Relaxed structures: R-3m SmSI(0001) on Fd-3m Ge(110)

5 cells of SmSI(0001) on 4 of Ge(110), with [10-10] along [1-10]; the film is strained by +1.4% and −0.7% in the plane and +0.0% along its normal. The learned potential PET-MAD placed the film on the substrate, for up to three pairs of terminations. DFT then relaxed up to 6 Å on each side of the interface, with the rest of the substrate held and the rest of the film rigid, and the same atoms of each slab alone.

The interface (88 Ge, 8 H, 20 I, 20 S and 20 Sm atoms), relaxed in r2SCAN+rVV10:
156
Lattice="-8.0016 0 0 -4.0008 -11.316 0 0 0 56" pbc="T T F"
H -7.991 -9.374 6.604
H -3.99 -9.374 6.604
H -10.001 -6.181 6.6
H -6 -6.181 6.6
H -7.991 -3.716 6.604
H -3.99 -3.716 6.604
H -6 -0.522 6.6
H -1.999 -0.522 6.6
Ge -7.998 -8.464 7.846
Ge -3.997 -8.464 7.846
Ge -9.998 -7.087 7.846
Ge -5.997 -7.087 7.846
Ge -7.998 -2.807 7.846
Ge -3.997 -2.807 7.846
Ge -5.997 -1.429 7.846
Ge -1.997 -1.429 7.846
Ge -9.998 -11.315 9.817
Ge -5.998 -11.315 9.817
Ge -7.998 -9.898 9.817
Ge -3.997 -9.898 9.817
Ge -9.998 -5.657 9.817
Ge -5.998 -5.657 9.817
Ge -7.998 -4.24 9.817
Ge -3.997 -4.24 9.817
Ge -8 -8.487 11.82
Ge -3.999 -8.487 11.82
Ge -9.999 -7.07 11.819
Ge -5.999 -7.07 11.819
Ge -8 -2.829 11.82
Ge -3.999 -2.829 11.82
Ge -5.999 -1.412 11.819
Ge -1.998 -1.412 11.819
Ge -8.002 -9.902 13.82
Ge -4.001 -9.902 13.82
Ge -6.001 -5.658 13.82
Ge -2 -5.658 13.82
Ge -8.002 -4.244 13.82
Ge -4.001 -4.244 13.82
Ge -6.001 0 13.82
Ge -2 0 13.82
Ge -8.002 -8.487 15.82
Ge -4.001 -8.487 15.82
Ge -10.002 -7.073 15.82
Ge -6.001 -7.073 15.82
Ge -8.002 -2.829 15.82
Ge -4.001 -2.829 15.82
Ge -6.001 -1.414 15.82
Ge -2 -1.414 15.82
Ge -8.002 -9.902 17.821
Ge -4.001 -9.902 17.821
Ge -6.001 -5.658 17.821
Ge -2 -5.658 17.821
Ge -8.002 -4.244 17.821
Ge -4.001 -4.244 17.821
Ge -6.001 0 17.821
Ge -2 0 17.821
Ge -8.002 -8.487 19.821
Ge -4.001 -8.487 19.821
Ge -10.002 -7.073 19.821
Ge -6.001 -7.073 19.821
Ge -8.002 -2.829 19.821
Ge -4.001 -2.829 19.821
Ge -6.001 -1.414 19.821
Ge -2 -1.414 19.821
Ge -8.002 -9.902 21.822
Ge -4.001 -9.902 21.822
Ge -6.001 -5.658 21.822
Ge -2 -5.658 21.822
Ge -8.002 -4.244 21.822
Ge -4.001 -4.244 21.822
Ge -6.001 0 21.822
Ge -2 0 21.822
Ge -8.003 -8.481 23.822
Ge -4.002 -8.474 23.814
Ge -10.002 -7.055 23.838
Ge -6.004 -7.054 23.839
Ge -8.003 -2.824 23.82
Ge -4.002 -2.815 23.817
Ge -6.007 -1.396 23.838
Ge -1.997 -1.397 23.838
Ge -8.003 -9.931 25.835
Ge -4.003 -9.892 25.843
Ge -4.004 -4.258 25.832
Ge -8.004 -4.25 25.848
Ge -10.005 -5.685 25.875
Ge -6.004 -5.685 25.878
Ge -6.015 -0.026 25.876
Ge -1.99 -0.027 25.876
Ge -8.004 -8.07 27.381
Ge -4.005 -8.042 27.41
Ge -8.008 -2.389 27.403
Ge -4.005 -2.404 27.386
Ge -9.985 -6.811 28.137
Ge -6.024 -6.81 28.144
Ge -5.999 -1.153 28.139
Ge -2.012 -1.15 28.141
I -7.98 -8.823 31.209
I -7.979 -4.252 31.199
I -3.975 -11.026 31.252
I -3.979 -6.529 31.307
I -3.978 -2.049 31.282
Sm -9.313 -11.062 33.236
Sm -5.302 -8.802 33.243
Sm -9.311 -6.53 33.23
Sm -5.31 -4.278 33.248
Sm -1.302 -2.006 33.233
S -6.666 -11.063 33.98
S -10.652 -8.797 33.986
S -6.673 -6.541 33.978
S -2.653 -4.269 33.987
S -6.663 -2.009 33.982
S -9.281 -11.062 36.044
S -5.28 -8.799 36.044
S -9.281 -6.536 36.044
S -5.28 -4.273 36.044
S -1.279 -2.009 36.044
Sm -6.629 -11.062 36.799
Sm -10.63 -8.798 36.799
Sm -6.629 -6.535 36.799
Sm -2.628 -4.272 36.799
Sm -6.629 -2.009 36.799
I -3.953 -11.062 38.802
I -7.954 -8.799 38.802
I -3.953 -6.535 38.802
I -7.954 -4.272 38.802
I -3.953 -2.009 38.802
I -9.312 -11.065 42.129
I -5.311 -8.801 42.129
I -9.312 -6.538 42.129
I -5.311 -4.275 42.129
I -1.311 -2.012 42.129
Sm -6.637 -11.063 44.13
Sm -10.638 -8.8 44.13
Sm -6.637 -6.537 44.13
Sm -2.636 -4.274 44.13
Sm -6.637 -2.01 44.13
S -3.986 -11.063 44.887
S -7.987 -8.8 44.887
S -3.986 -6.537 44.887
S -7.987 -4.273 44.887
S -3.986 -2.01 44.887
S -6.603 -11.06 46.895
S -10.604 -8.797 46.895
S -6.603 -6.534 46.895
S -2.602 -4.271 46.895
S -6.603 -2.008 46.895
Sm -3.954 -11.06 47.606
Sm -7.954 -8.797 47.606
Sm -3.954 -6.534 47.606
Sm -7.954 -4.271 47.606
Sm -3.954 -2.007 47.606
I -9.276 -11.059 49.543
I -5.275 -8.796 49.543
I -9.276 -6.533 49.543
I -5.275 -4.27 49.543
I -1.274 -2.006 49.543

The strained slab of R-3m SmSI(0001) alone (20 I, 20 S and 20 Sm atoms), relaxed in r2SCAN+rVV10:
60
Lattice="-8.0016 0 0 -4.0008 -11.316 0 0 0 32" pbc="T T F"
I -3.977 -11.06 6.772
I -7.978 -8.797 6.772
I -3.977 -6.533 6.772
I -7.978 -4.27 6.772
I -3.977 -2.007 6.772
Sm -9.304 -11.06 8.765
Sm -5.303 -8.797 8.765
Sm -9.304 -6.534 8.765
Sm -5.303 -4.27 8.765
Sm -1.302 -2.007 8.765
S -6.657 -11.06 9.516
S -10.658 -8.797 9.516
S -6.657 -6.533 9.516
S -2.656 -4.27 9.516
S -6.657 -2.007 9.516
S -9.274 -11.06 11.58
S -5.274 -8.796 11.58
S -9.274 -6.533 11.58
S -5.274 -4.27 11.58
S -1.273 -2.007 11.58
Sm -6.622 -11.059 12.336
Sm -10.623 -8.796 12.336
Sm -6.622 -6.533 12.336
Sm -2.621 -4.269 12.336
Sm -6.622 -2.006 12.336
I -3.946 -11.059 14.338
I -7.947 -8.796 14.338
I -3.946 -6.533 14.338
I -7.947 -4.27 14.338
I -3.946 -2.007 14.338
I -9.306 -11.062 17.665
I -5.305 -8.799 17.665
I -9.306 -6.536 17.665
I -5.305 -4.273 17.665
I -1.304 -2.009 17.665
Sm -6.631 -11.061 19.667
Sm -10.631 -8.797 19.667
Sm -6.631 -6.534 19.667
Sm -2.63 -4.271 19.667
Sm -6.631 -2.008 19.667
S -3.98 -11.061 20.423
S -7.981 -8.797 20.423
S -3.98 -6.534 20.423
S -7.981 -4.271 20.423
S -3.98 -2.008 20.423
S -6.596 -11.058 22.431
S -10.597 -8.795 22.431
S -6.596 -6.532 22.431
S -2.596 -4.268 22.431
S -6.596 -2.005 22.431
Sm -3.947 -11.058 23.142
Sm -7.948 -8.794 23.142
Sm -3.947 -6.531 23.142
Sm -7.948 -4.268 23.142
Sm -3.947 -2.005 23.142
I -9.269 -11.057 25.079
I -5.268 -8.794 25.079
I -9.269 -6.53 25.079
I -5.268 -4.267 25.079
I -1.267 -2.004 25.079
